Relaxed structures from a DFT study of interstitial O near the interface of amorphous HfO2 on amorphous InGaZn4O7

They can include metastable forms and reference structures, such as a clean host or a free molecule. Learned potentials proposed many of the starting structures, and made any amorphous part.

A periodic cell (Ga11Hf40In11O158Zn44), relaxed in r2SCAN:
264
Lattice="11 0 0 0 11 0 0 0 26.5684" pbc="T T T"
O 4.394 8.606 0.143
O 10.953 7.109 0.559
O 2.954 6.466 0.663
In 1.461 2.507 0.847
O 6.78 8.958 0.911
O 9.715 9.487 0.876
Zn 7.349 7.098 1.115
Zn 0.15 10.777 1.057
O 6.181 5.54 1.32
Zn 5.91 1.782 1.425
O 1.285 4.47 1.468
Zn 2.861 8.356 1.45
O 1.866 9.957 1.454
O 5.175 10.968 1.527
In 7.991 10.503 1.591
O 10.852 1.561 2.036
Zn 4.433 6.011 1.969
Zn 3.326 0.05 2.14
Zn 10.162 7.92 2.178
O 7.8 1.429 2.334
O 2.624 1.848 2.469
Zn 5.542 9.124 2.498
O 5.404 3.231 2.575
O 8.904 4.115 2.685
Zn 6.928 4.356 2.7
Ga 9.298 2.351 2.8
O 8.428 7.247 2.788
O 4.238 7.794 2.878
Zn 1.479 5.178 3.2
O 3.455 5.411 3.605
O 7.046 9.942 3.575
Zn 0.987 1.83 3.713
In 3.737 3.205 3.727
O 0.12 6.497 3.663
O 10.265 9.173 3.902
O 3.984 10.584 4
In 9.045 5.702 4.127
Zn 5.787 0.238 4.354
O 1.719 3.52 4.424
O 9.966 1.878 4.54
Zn 8.215 8.695 4.468
O 7.092 4.875 4.624
Ga 3.619 7.035 4.606
O 2.195 8.353 4.568
Zn 10.142 10.938 4.721
Ga 0.408 7.958 4.761
O 5.026 2.061 5.026
O 1.269 0.288 5.092
Ga 2.745 10.029 5.166
Zn 6.372 3.354 5.477
O 8.28 7.194 5.674
O 5.051 7.362 5.715
Zn 1.047 4.711 5.862
O 10.049 4.958 5.874
Zn 6.539 6.134 6.101
O 8.888 10.362 6.088
Zn 9.558 3.064 6.157
O 2.389 6.098 6.251
O 6.001 10.831 6.35
Ga 1.183 1.36 6.628
O 0.099 7.943 6.57
O 7.754 2.4 6.719
Zn 5.384 8.971 6.729
Zn 4.681 1.294 6.756
Ga 7.682 0.482 6.916
O 0.49 3.018 6.917
O 5.366 4.507 6.883
O 3.309 9.477 6.879
In 9.47 6.58 7.329
O 2.85 1.116 7.379
Zn 10.209 9.574 7.37
Zn 3.744 5.348 7.472
Zn 1.984 7.694 7.539
O 0.021 0.373 7.678
O 7.649 5.516 7.975
O 6.355 8.318 8.332
In 6.58 3.649 8.427
O 5.224 2.005 8.491
Ga 2.721 10.46 8.457
Zn 0.767 4.018 8.589
O 7.66 0.221 8.72
O 10.746 5.622 8.723
O 3.458 6.95 8.832
O 9.413 8.397 8.75
O 1.415 9.169 8.8
O 2.679 4.177 8.873
Zn 3.35 2.376 9.203
Ga 0.302 0.843 9.425
Zn 4.66 8.359 9.447
Zn 5.791 0.557 9.632
O 9.539 2.83 9.598
In 6.758 6.461 9.606
O 4.23 10.258 9.598
O 2.087 0.79 9.816
In 7.714 9.343 9.798
O 0.003 2.636 9.86
O 5.316 4.961 10.021
In 10.947 8.934 10.327
Zn 8.304 1.408 10.363
O 7.187 3.109 10.444
O 10.136 10.905 10.399
In 3.284 5.567 10.453
Ga 10.308 5.896 10.465
O 6.094 8.024 10.85
O 8.459 6.099 10.866
O 6.977 0.013 11.107
O 4.046 2.122 11.051
O 0.569 7.102 11.07
Zn 5.504 3.414 11.388
In 3.35 0.009 11.537
Zn 8.432 4.187 11.534
O 8.973 8.866 11.492
O 10.45 4.544 11.727
Zn 10.749 2.649 11.927
O 1.602 9.817 11.912
O 2.305 4.631 12.088
O 3.732 6.95 12.068
Zn 2.084 7.985 12.181
Zn 9.375 10.647 12.243
O 9.095 1.62 12.324
Zn 2.741 2.697 12.41
Zn 8.336 7.366 12.526
Ga 5.197 7.98 12.568
O 4.748 9.771 12.577
Zn 6.403 10.821 12.948
O 1.053 1.806 12.998
Zn 0.565 5.481 13.075
O 5.133 4.047 13.196
O 6.578 7.051 13.403
O 3.737 0.954 13.469
O 8.2 4.123 13.508
Zn 3.479 5.131 13.644
Zn 1.05 10.863 13.695
O 6.55 1.641 13.811
O 1.409 7.14 13.778
Ga 8.275 2.305 13.888
Zn 6.519 5.109 13.933
O 9.588 6.666 13.866
O 10.213 9.986 13.867
Zn 10.757 8.141 14.339
O 7.175 9.61 14.286
O 2.95 3.217 14.403
O 10.936 4.262 14.622
Zn 4.096 10.279 14.603
Hf 4.81 2.252 14.695
O 4.536 8.22 14.708
O 2.198 9.739 14.88
Hf 1.144 2.698 15.014
O 9.333 1.539 15.192
Hf 9.285 5.262 15.328
Hf 2.597 7.731 15.421
Hf 8.759 10.338 15.374
O 3.106 5.769 15.456
Hf 6.526 7.856 15.522
O 0.988 0.861 15.622
O 7.272 5.899 15.594
O 4.769 0.698 16.031
O 5.095 3.774 16.06
O 8.486 8.347 16.103
O 8.198 3.754 16.206
O 0.662 7.951 16.159
O 7.546 0.469 16.547
O 10.261 9.999 16.628
O 1.845 3.32 16.825
Hf 1.323 10.278 16.876
O 5.391 6.573 17.011
O 5.89 9.107 17.009
Hf 3.395 4.647 17.144
O 9.826 6.023 17.105
Hf 8.743 2.073 17.227
O 2.921 8.78 17.188
Hf 6.608 4.717 17.368
Hf 10.11 8.027 17.467
Hf 5.855 0.074 17.669
O 1.955 0.695 18.101
O 10.256 3.515 18.06
Hf 4.487 7.926 18.191
O 10.162 1.029 18.302
O 7.251 2.866 18.327
O 2.988 6.24 18.34
Hf 0.913 2.3 18.526
O 4.9 4.28 18.517
O 0.348 9.377 18.649
O 7.697 5.81 18.73
O 8.758 8.66 18.918
O 7.499 0.287 19.012
O 4.74 9.88 18.973
O 5.096 1.492 19.213
O 2.321 3.803 19.228
Hf 9.574 5.109 19.184
O 0.272 6.817 19.308
Hf 9.361 10.601 19.572
O 5.636 7.413 19.838
Hf 4.193 3.229 20.096
Hf 1.838 5.668 20.101
Hf 7.21 1.985 20.318
Hf 7.664 7.686 20.302
O 8.653 3.63 20.379
Hf 1.072 8.773 20.388
O 0.631 1.991 20.525
O 2.739 7.562 20.65
O 2.396 10.307 20.579
Hf 4.358 10.967 20.564
O 10.945 4.663 20.745
O 8.983 1.115 20.853
O 8.976 6.393 20.942
O 5.902 3.41 21.116
O 10.877 10.338 21.059
O 3.336 1.665 21.193
O 3.576 4.995 21.206
O 8.35 9.508 21.289
O 6.164 0.513 21.436
Hf 10.011 2.735 21.575
Hf 4.69 7.362 21.678
Hf 1.585 0.715 21.854
O 4.71 9.433 21.893
O 10.955 7.972 22.065
O 6.709 7.975 22.168
O 1.403 5.92 22.325
Hf 10.214 5.888 22.478
O 7.859 2.527 22.676
O 5.748 5.872 22.653
Hf 6.591 10.03 22.721
Hf 9.889 9.86 22.857
O 10.836 1.141 22.954
O 1.731 3.227 22.951
Hf 6.543 4.056 22.982
O 1.624 9.714 23.02
Hf 2.949 4.656 23.149
O 10.302 3.932 23.211
O 8.278 5.475 23.449
O 3.575 7.282 23.374
Hf 1.545 7.699 23.462
O 4.624 3.466 23.635
O 8.282 10.875 23.566
O 2.362 0.977 23.799
O 8.84 8.253 23.786
Hf 7.109 7.066 24.102
O 5.726 0.58 24.238
Hf 0.536 2.458 24.493
O 10.964 6.712 24.485
O 6.056 8.879 24.512
Hf 7.758 1.497 24.66
O 10.772 9.674 24.754
Hf 4.061 1.872 24.86
Zn 9.137 4.133 24.906
O 2.464 5.664 24.862
O 7.181 3.567 24.981
Hf 1.837 10.417 25.024
O 9.543 2.085 25.116
O 5.599 6.103 25.263
O 2.141 8.395 25.291
Hf 3.912 7.151 25.48
O 2.395 2.905 25.585
Hf 9.851 8.089 25.648
O 10.983 4.099 25.742
O 3.665 0.016 25.777
O 8.19 6.99 25.916
O 0.812 0.877 26.06
Hf 5.563 10.173 26.068
O 7.284 0.388 26.329
Zn 5.907 4.39 26.275
O 5.107 2.594 26.383
Hf 1.091 5.639 26.4

A periodic cell (Ga11Hf40In11O158Zn44), relaxed in r2SCAN:
264
Lattice="11 0 0 0 11 0 0 0 26.5684" pbc="T T T"
O 4.395 8.606 0.134
O 10.952 7.109 0.545
O 2.955 6.469 0.662
In 1.474 2.502 0.857
O 6.776 8.963 0.926
O 9.723 9.489 0.868
Zn 7.352 7.106 1.119
Zn 0.161 10.776 1.062
O 6.19 5.541 1.314
Zn 5.923 1.784 1.427
O 1.283 4.468 1.476
Zn 2.874 8.362 1.457
O 1.878 9.963 1.463
O 5.181 10.975 1.514
In 7.999 10.505 1.59
O 10.874 1.558 2.044
Zn 4.444 6.018 1.966
Zn 3.338 0.062 2.142
Zn 10.178 7.923 2.173
O 7.823 1.437 2.313
O 2.641 1.859 2.483
Zn 5.545 9.148 2.525
O 5.425 3.227 2.581
O 8.927 4.121 2.667
Zn 6.949 4.357 2.69
Ga 9.318 2.356 2.795
O 8.44 7.253 2.782
O 4.247 7.8 2.874
Zn 1.495 5.178 3.215
O 3.476 5.411 3.596
O 0.138 6.521 3.639
O 7.06 9.959 3.59
Zn 1.004 1.842 3.736
In 3.762 3.21 3.745
O 10.273 9.194 3.896
O 4.012 10.592 3.991
In 9.074 5.706 4.116
Zn 5.804 0.236 4.41
O 1.741 3.528 4.444
O 9.982 1.893 4.539
Zn 8.232 8.697 4.459
O 7.124 4.874 4.606
Ga 3.625 7.043 4.607
O 2.208 8.38 4.56
Zn 10.168 10.952 4.737
Ga 0.422 7.977 4.75
O 5.055 2.068 5.048
O 1.292 0.317 5.127
Ga 2.763 10.054 5.158
Zn 6.425 3.351 5.481
O 8.296 7.198 5.663
O 5.071 7.384 5.7
Zn 1.073 4.7 5.902
O 10.079 4.971 5.862
Zn 6.56 6.15 6.07
O 8.943 10.388 6.127
Zn 9.596 3.08 6.162
O 2.419 6.112 6.19
O 6.032 10.855 6.403
O 0.112 7.953 6.556
Ga 1.207 1.373 6.686
O 7.797 2.415 6.74
Zn 4.704 1.337 6.8
Zn 5.367 8.969 6.793
Ga 7.726 0.503 6.929
O 5.428 4.518 6.851
O 3.343 9.53 6.861
O 0.5 3.036 6.974
In 9.495 6.6 7.321
O 2.88 1.17 7.433
Zn 3.798 5.356 7.403
Zn 10.286 9.609 7.41
Zn 2.023 7.648 7.503
O 0.097 0.39 7.771
O 7.683 5.524 7.981
In 6.588 3.682 8.448
O 6.358 8.34 8.367
O 5.235 2.047 8.544
Ga 2.718 10.421 8.463
O 7.707 0.248 8.747
Zn 0.776 4.006 8.701
O 10.735 5.604 8.728
O 3.554 6.942 8.715
O 2.78 4.238 8.769
O 9.446 8.408 8.751
O 1.481 9.052 8.771
Zn 3.22 2.364 9.221
Ga 0.235 1.108 9.501
Zn 5.769 0.52 9.576
In 6.775 6.513 9.577
Zn 4.636 8.329 9.605
O 4.267 10.236 9.599
O 2.073 0.587 9.814
O 9.787 2.409 9.766
In 7.765 9.353 9.808
O 5.376 4.98 10.045
O 1.036 2.756 10.18
In 0.024 8.984 10.303
Zn 8.264 1.412 10.368
In 3.321 5.6 10.366
O 7.243 3.149 10.482
Ga 10.29 5.946 10.457
O 10.26 10.892 10.458
O 8.449 6.145 10.867
O 6.253 8.09 10.89
O 6.966 0.112 11.095
O 3.954 2.175 11.074
O 0.538 7.137 11.083
Zn 5.477 3.398 11.374
In 3.343 0.032 11.532
O 8.989 8.911 11.511
Zn 8.393 4.291 11.609
O 3.775 7.321 11.588
Zn 10.644 2.626 11.658
O 10.411 4.573 11.708
O 1.615 9.846 11.987
O 2.375 4.818 12.098
Zn 2.463 2.823 12.179
Zn 2.074 7.994 12.156
O 9.042 1.603 12.346
Zn 9.48 10.665 12.25
Zn 8.299 7.426 12.516
Ga 5.216 8.038 12.538
O 4.82 9.847 12.569
O 0.898 1.877 12.956
Zn 0.539 5.504 13.046
Zn 6.463 10.855 12.953
O 5.118 4.032 13.2
O 6.538 7.039 13.396
O 3.637 0.892 13.506
O 8.177 4.136 13.547
Zn 1.09 10.885 13.69
O 6.515 1.655 13.823
Zn 3.446 4.997 13.752
O 1.44 7.141 13.755
Ga 8.252 2.313 13.907
Zn 6.479 5.109 13.945
O 9.557 6.692 13.859
O 10.232 9.991 13.898
O 2.855 3.165 14.295
Zn 10.768 8.141 14.304
O 7.188 9.595 14.269
O 10.922 4.32 14.624
O 4.502 8.196 14.626
Zn 4.089 10.253 14.575
Hf 4.731 2.23 14.652
O 2.2 9.72 14.911
Hf 1.05 2.681 14.959
O 9.349 1.573 15.2
Hf 9.264 5.282 15.321
Hf 2.579 7.713 15.425
Hf 8.763 10.326 15.37
O 3.066 5.744 15.486
Hf 6.515 7.856 15.505
O 0.979 0.836 15.582
O 7.245 5.902 15.591
O 4.75 0.697 16.015
O 5.01 3.752 16.044
O 0.639 7.931 16.14
O 8.464 8.348 16.11
O 8.178 3.765 16.213
O 7.537 0.475 16.517
O 10.247 9.993 16.641
O 1.81 3.288 16.778
Hf 1.315 10.27 16.861
O 5.376 6.59 16.992
O 5.845 9.121 16.961
O 9.801 6.024 17.113
Hf 8.724 2.077 17.227
Hf 3.349 4.607 17.167
O 2.901 8.759 17.197
Hf 6.582 4.717 17.359
Hf 10.104 8.022 17.469
Hf 5.841 0.082 17.641
O 1.946 0.693 18.075
O 10.241 3.514 18.055
Hf 4.476 7.923 18.186
O 10.157 1.031 18.29
O 7.226 2.869 18.32
O 2.978 6.234 18.347
Hf 0.901 2.297 18.502
O 4.886 4.277 18.512
O 0.343 9.373 18.645
O 7.669 5.793 18.721
O 8.745 8.658 18.914
O 7.502 0.3 18.984
O 4.751 9.877 18.962
O 5.084 1.49 19.201
O 2.317 3.802 19.185
Hf 9.556 5.107 19.174
O 0.263 6.82 19.3
Hf 9.356 10.602 19.558
O 5.63 7.414 19.834
Hf 4.187 3.226 20.093
Hf 1.83 5.671 20.088
Hf 7.204 1.985 20.306
Hf 7.655 7.69 20.302
O 8.643 3.626 20.371
Hf 1.068 8.776 20.382
O 0.632 1.994 20.511
Hf 4.355 10.966 20.549
O 2.733 7.562 20.646
O 2.393 10.311 20.562
O 10.937 4.662 20.732
O 8.978 1.114 20.842
O 8.964 6.39 20.933
O 10.872 10.342 21.05
O 5.894 3.406 21.11
O 3.332 1.664 21.186
O 3.558 4.98 21.193
O 8.343 9.511 21.28
O 6.161 0.511 21.422
Hf 10.01 2.735 21.563
Hf 4.684 7.371 21.673
Hf 1.581 0.716 21.844
O 4.702 9.438 21.89
O 10.947 7.976 22.055
O 6.702 7.981 22.166
O 1.393 5.923 22.317
Hf 10.21 5.888 22.468
O 5.743 5.873 22.636
O 7.853 2.529 22.672
Hf 6.586 10.036 22.717
Hf 9.883 9.862 22.846
O 10.835 1.146 22.946
O 1.728 3.236 22.957
Hf 6.537 4.058 22.974
O 1.626 9.716 23.005
Hf 2.946 4.666 23.145
O 10.296 3.934 23.198
O 8.272 5.476 23.447
O 3.565 7.266 23.366
Hf 1.536 7.702 23.454
O 4.619 3.472 23.632
O 8.28 10.879 23.557
O 2.362 0.982 23.79
O 8.834 8.257 23.777
Hf 7.104 7.071 24.099
O 5.725 0.587 24.23
Hf 0.536 2.459 24.493
O 10.956 6.716 24.47
O 6.055 8.884 24.507
Hf 7.753 1.497 24.656
O 10.774 9.673 24.738
Hf 4.06 1.875 24.857
Zn 9.136 4.133 24.894
O 2.456 5.661 24.865
O 7.179 3.568 24.976
Hf 1.837 10.421 25.012
O 9.541 2.091 25.109
O 5.594 6.103 25.253
O 2.144 8.401 25.279
Hf 3.904 7.15 25.477
O 2.397 2.901 25.593
Hf 9.849 8.092 25.64
O 10.982 4.102 25.734
O 3.665 0.018 25.769
O 8.182 7.003 25.912
O 0.812 0.875 26.055
Hf 5.561 10.174 26.069
O 7.291 0.38 26.319
Zn 5.911 4.395 26.271
O 5.116 2.595 26.381
Hf 1.091 5.633 26.409

A periodic cell (Ga11Hf40In11O158Zn44), relaxed in r2SCAN:
264
Lattice="11 0 0 0 11 0 0 0 26.5684" pbc="T T T"
O 4.397 8.594 0.128
O 10.949 7.107 0.557
O 2.947 6.459 0.661
In 1.464 2.521 0.831
O 6.774 8.956 0.915
O 9.713 9.486 0.878
Zn 0.136 10.789 1.046
Zn 7.342 7.099 1.111
O 6.176 5.542 1.305
Zn 5.909 1.778 1.425
Zn 2.857 8.357 1.436
O 1.872 9.967 1.377
O 1.276 4.475 1.474
O 5.174 10.965 1.513
In 7.987 10.5 1.591
O 10.855 1.569 2.015
Zn 4.433 6.012 1.962
Zn 3.321 0.056 2.111
Zn 10.165 7.926 2.176
O 7.804 1.437 2.306
O 2.626 1.854 2.45
Zn 5.529 9.135 2.502
O 5.408 3.235 2.562
O 8.909 4.131 2.647
Zn 6.933 4.36 2.678
Ga 9.3 2.366 2.761
O 8.423 7.259 2.776
O 4.223 7.8 2.858
Zn 1.478 5.185 3.21
O 3.459 5.41 3.585
O 0.117 6.523 3.64
O 7.036 9.955 3.571
Zn 0.986 1.844 3.697
In 3.739 3.207 3.713
O 10.249 9.194 3.901
O 3.976 10.597 3.979
In 9.054 5.711 4.102
Zn 5.778 0.236 4.371
O 1.724 3.521 4.42
Zn 8.202 8.696 4.438
O 9.958 1.901 4.502
O 2.179 8.383 4.527
O 7.106 4.889 4.593
Ga 3.594 7.045 4.586
Zn 10.126 10.964 4.702
Ga 0.401 7.976 4.753
O 5.033 2.068 5.013
O 1.26 0.316 5.073
Ga 2.727 10.053 5.142
Zn 6.379 3.368 5.447
O 8.287 7.211 5.652
O 5.042 7.394 5.675
O 10.056 4.976 5.849
Zn 1.048 4.691 5.882
Zn 6.536 6.168 6.048
Zn 9.564 3.081 6.1
O 8.876 10.434 6.087
O 2.371 6.119 6.155
O 5.991 10.845 6.368
Ga 1.187 1.369 6.626
O 0.104 7.98 6.566
O 7.769 2.441 6.713
Zn 4.676 1.314 6.75
O 5.386 4.535 6.825
Zn 5.32 8.98 6.758
Ga 7.659 0.525 6.936
O 0.465 3.015 6.915
O 3.255 9.504 6.862
Zn 3.74 5.348 7.332
In 9.484 6.596 7.304
Zn 10.164 9.607 7.333
O 2.856 1.141 7.379
Zn 2.009 7.731 7.489
O 0.125 0.31 7.706
O 7.664 5.542 7.94
O 6.311 8.363 8.336
In 6.597 3.691 8.392
O 5.24 2.067 8.455
Ga 2.662 10.482 8.462
O 3.542 6.95 8.625
O 7.691 0.319 8.747
Zn 0.693 3.945 8.699
O 10.731 5.634 8.723
O 9.352 8.438 8.708
O 2.662 4.175 8.793
O 1.483 9.098 8.881
Zn 3.331 2.388 9.189
Ga 0.264 0.985 9.431
In 6.755 6.53 9.534
Zn 4.59 8.358 9.541
O 4.205 10.27 9.581
Zn 5.693 0.68 9.71
O 2.065 0.819 9.821
O 10.733 2.667 9.797
In 7.647 9.415 9.789
O 5.388 4.95 9.994
In 10.858 8.999 10.233
In 3.329 5.625 10.254
Zn 8.293 1.388 10.422
O 7.356 3.137 10.387
Ga 10.241 5.946 10.443
O 10.099 10.96 10.362
O 8.394 6.162 10.847
O 6.165 8.072 10.849
O 4.187 2.018 10.98
O 6.899 0.064 11.106
O 0.346 7.232 11.14
Zn 5.546 3.426 11.347
O 3.687 7.309 11.535
O 8.906 8.957 11.484
In 3.353 10.936 11.505
Zn 8.356 4.293 11.614
O 10.3 4.595 11.712
O 1.772 4.919 11.662
Zn 10.827 2.726 11.754
O 1.571 9.895 11.969
Zn 1.971 7.993 12.075
O 3.135 4.495 12.151
Zn 9.453 10.684 12.236
O 9.136 1.651 12.289
Zn 2.891 2.514 12.465
Zn 8.297 7.432 12.491
Ga 5.162 7.968 12.496
O 4.754 9.765 12.618
Zn 6.43 10.786 12.947
O 1.076 1.921 12.956
Zn 0.371 5.585 13.094
O 5.285 3.897 13.258
O 3.808 0.958 13.449
O 6.525 7.013 13.358
O 8.229 4.121 13.569
O 1.44 7.16 13.736
Zn 1.065 10.889 13.693
O 6.637 1.553 13.891
Ga 8.333 2.293 13.867
Zn 6.562 5.11 13.946
O 9.569 6.686 13.853
O 10.209 10.006 13.877
Zn 3.692 4.917 13.999
Zn 10.76 8.166 14.305
O 7.167 9.56 14.296
O 2.985 3.127 14.488
O 10.941 4.31 14.647
Zn 4.105 10.24 14.582
Hf 4.89 2.181 14.744
O 4.51 8.124 14.66
O 2.224 9.743 14.899
Hf 1.123 2.705 15.004
O 9.365 1.564 15.21
Hf 9.283 5.277 15.359
Hf 2.575 7.715 15.391
Hf 8.75 10.331 15.378
Hf 6.511 7.853 15.5
O 0.998 0.849 15.568
O 3.053 5.745 15.566
O 7.272 5.917 15.6
O 4.78 0.627 16.041
O 5.077 3.76 16.079
O 0.637 7.94 16.123
O 8.484 8.348 16.109
O 8.2 3.784 16.247
O 7.557 0.461 16.561
O 10.263 10.006 16.617
O 1.791 3.308 16.84
Hf 1.327 10.27 16.857
O 5.384 6.538 17.028
O 5.87 9.079 16.991
O 9.823 6.028 17.14
Hf 8.747 2.079 17.23
Hf 3.359 4.601 17.248
O 2.901 8.734 17.186
Hf 6.595 4.716 17.387
Hf 10.104 8.036 17.46
Hf 5.865 0.038 17.693
O 1.946 0.688 18.074
O 10.244 3.507 18.08
Hf 4.474 7.893 18.19
O 10.153 1.02 18.305
O 7.243 2.839 18.335
O 2.995 6.219 18.409
Hf 0.896 2.283 18.533
O 4.905 4.244 18.551
O 0.345 9.369 18.636
O 7.684 5.799 18.752
O 8.756 8.642 18.92
O 7.49 0.247 19.031
O 4.739 9.845 18.976
O 5.085 1.46 19.217
O 2.334 3.784 19.222
Hf 9.567 5.101 19.204
O 0.294 6.819 19.345
Hf 9.361 10.583 19.579
O 5.627 7.396 19.843
Hf 4.194 3.194 20.132
Hf 1.831 5.646 20.147
Hf 7.212 1.964 20.323
Hf 7.659 7.666 20.303
O 8.65 3.618 20.389
Hf 1.062 8.743 20.379
O 0.636 1.971 20.529
O 2.392 10.285 20.577
Hf 4.353 10.934 20.57
O 2.723 7.541 20.706
O 8.988 1.103 20.85
O 10.946 4.644 20.75
O 8.977 6.381 20.953
O 5.907 3.384 21.128
O 10.876 10.314 21.057
O 3.34 1.632 21.213
O 3.569 4.954 21.233
O 8.353 9.493 21.29
O 6.161 0.495 21.438
Hf 10.015 2.723 21.581
Hf 4.693 7.343 21.687
Hf 1.582 0.689 21.865
O 4.711 9.413 21.902
O 10.962 7.952 22.068
O 6.712 7.961 22.167
O 1.398 5.887 22.346
Hf 10.206 5.881 22.503
O 5.764 5.854 22.644
O 7.865 2.51 22.679
Hf 6.601 10.014 22.718
O 1.718 3.188 22.932
Hf 9.899 9.84 22.862
O 10.829 1.12 22.953
Hf 6.549 4.039 22.991
O 1.611 9.703 23.033
O 10.301 3.918 23.218
Hf 2.934 4.612 23.172
O 3.588 7.269 23.386
O 8.283 5.458 23.463
Hf 1.56 7.683 23.455
O 4.626 3.447 23.632
O 8.289 10.856 23.566
O 2.356 0.954 23.81
O 8.855 8.227 23.775
Hf 7.111 7.054 24.102
O 5.732 0.569 24.234
Hf 0.534 2.434 24.493
O 10.967 6.702 24.487
O 6.077 8.87 24.509
Hf 7.762 1.478 24.658
O 10.763 9.676 24.768
Hf 4.066 1.849 24.857
Zn 9.141 4.112 24.919
O 2.461 5.648 24.866
O 7.183 3.547 24.986
Hf 1.837 10.398 25.048
O 9.545 2.07 25.122
O 5.601 6.084 25.253
O 2.135 8.372 25.29
Hf 3.913 7.129 25.482
O 2.402 2.906 25.562
Hf 9.851 8.083 25.65
O 10.991 4.082 25.748
O 3.672 0.002 25.774
O 8.186 6.991 25.916
O 0.815 0.882 26.056
Hf 5.569 10.159 26.064
O 7.292 0.369 26.32
Zn 5.904 4.375 26.274
O 5.103 2.58 26.38
Hf 1.087 5.638 26.403
